Relaxed point defects in CoSi2 (Fm-3m)

Each is one defect in a periodic cell, named by the atoms that it adds and removes. Nearby atoms may have rearranged, and its site needn't be the most stable one. Unless it was free, the lattice is the bulk crystal's, which may come from another functional.

In in place of one Co atom (Co19InSi40), relaxed in r2SCAN:
60
Lattice="-2.6575 5.315 7.9724 7.9724 5.315 2.6575 2.6575 5.315 -7.9724" pbc="T T T"
Si 4.151 6.809 -6.476
Si 1.333 3.994 -3.962
Si 1.333 6.636 -3.962
Si 6.606 9.299 -3.988
Si 3.984 6.645 -3.949
Si 9.134 9.136 -3.821
Co 2.655 5.315 -2.658
Co 5.315 7.972 -2.657
Co 7.957 10.63 -2.649
Si 1.496 9.136 -1.494
Si 6.646 6.645 -1.366
Si 1.329 4.014 -1.323
Si 3.989 3.992 -1.337
Si 1.329 6.616 -1.323
Si 3.989 6.638 -1.337
Si 4.024 9.299 -1.327
Si 6.635 9.307 -1.331
Si 6.635 11.953 -1.331
In 0 0 0
Co 2.67 2.671 -0.001
Co 0 5.315 0
Co 5.306 5.315 -0.016
Co 2.67 7.959 -0.001
Co 7.971 7.986 -0.013
Co 5.314 10.63 0.002
Co 7.971 13.274 -0.013
Si 6.479 6.809 1.161
Si 1.323 4.014 1.329
Si 3.962 3.994 1.333
Si 1.323 6.616 1.329
Si 3.962 6.636 1.333
Si 4.011 9.309 1.325
Si 6.65 9.329 1.328
Si 6.65 11.931 1.328
Si 4.011 11.951 1.325
Si 1.494 9.136 1.496
Co 0.001 2.671 2.67
Co 2.658 5.315 2.655
Co 0.001 7.959 2.67
Co 5.302 7.986 2.659
Co 2.666 10.63 2.673
Co 5.302 13.274 2.659
Si 1.337 3.992 3.989
Si 1.337 6.638 3.989
Si 3.949 6.645 3.984
Si 1.327 9.299 4.024
Si 3.984 9.307 3.995
Si 6.643 9.329 3.98
Si 6.643 11.931 3.98
Si 3.984 11.953 3.995
Si 6.476 6.809 4.151
Co 0.016 5.315 5.306
Co 2.657 7.972 5.315
Co 5.317 10.63 5.315
Si -1.161 6.809 6.479
Si 1.366 6.645 6.646
Si 3.988 9.299 6.606
Si 6.64 9.309 6.619
Si 6.64 11.951 6.619
Si 3.821 9.136 9.134

In in place of one Si atom (Co20InSi39), relaxed in r2SCAN:
60
Lattice="-2.6575 5.315 7.9724 7.9724 5.315 2.6575 2.6575 5.315 -7.9724" pbc="T T T"
In 3.986 6.644 -6.644
Si 6.643 9.304 -3.983
Si 9.292 9.284 -3.978
Si 3.988 6.649 -3.926
Co 2.647 5.315 -2.668
Co 5.321 7.981 -2.656
Co 7.971 10.622 -2.651
Si 4.02 4.016 -1.375
Si 1.32 4.003 -1.338
Si 1.325 6.642 -1.334
Si 3.983 6.647 -1.335
Si 6.644 6.655 -1.329
Si 1.332 9.283 -1.338
Si 3.989 9.298 -1.328
Si 6.644 9.301 -1.329
Si 9.298 9.298 -1.33
Si 6.644 11.947 -1.329
Si 9.285 11.959 -1.32
Co 2.739 2.744 -0.081
Co 5.311 5.326 -0.019
Co 2.662 7.961 -0.011
Co 7.966 7.981 -0.001
Co 5.316 10.622 -0.006
Co 7.954 13.276 0.004
Si 3.995 4.004 1.332
Si 1.329 4.053 1.329
Si 1.329 6.644 1.329
Si 3.992 6.646 1.325
Si 6.635 6.643 1.312
Si 1.329 9.234 1.329
Si 3.996 9.284 1.32
Si 6.645 9.304 1.326
Si 4.046 11.954 1.327
Si 6.637 11.955 1.332
Co 5.326 7.972 2.647
Co -0.082 2.744 2.738
Co 2.668 5.327 2.662
Co -0.005 7.961 2.668
Co 2.738 10.543 2.739
Co 7.962 10.642 2.653
Co 5.304 13.287 2.668
Si 1.337 4.003 3.996
Si -1.326 6.647 3.993
Si 1.333 6.642 3.992
Si 3.993 6.64 3.983
Si 6.584 6.639 3.988
Si 1.326 9.283 3.995
Si 4.032 9.272 4.02
Si 6.635 9.319 3.983
Si 3.994 11.958 4.003
Si 6.638 11.96 3.99
Co 0.01 5.315 5.326
Co 2.676 7.961 5.311
Co 5.319 10.641 5.334
Si -1.331 6.649 6.584
Si 1.345 6.644 6.635
Si 3.986 9.301 6.644
Si 6.61 9.331 6.69
Si 3.94 9.272 9.267
Co 5.234 10.543 10.548
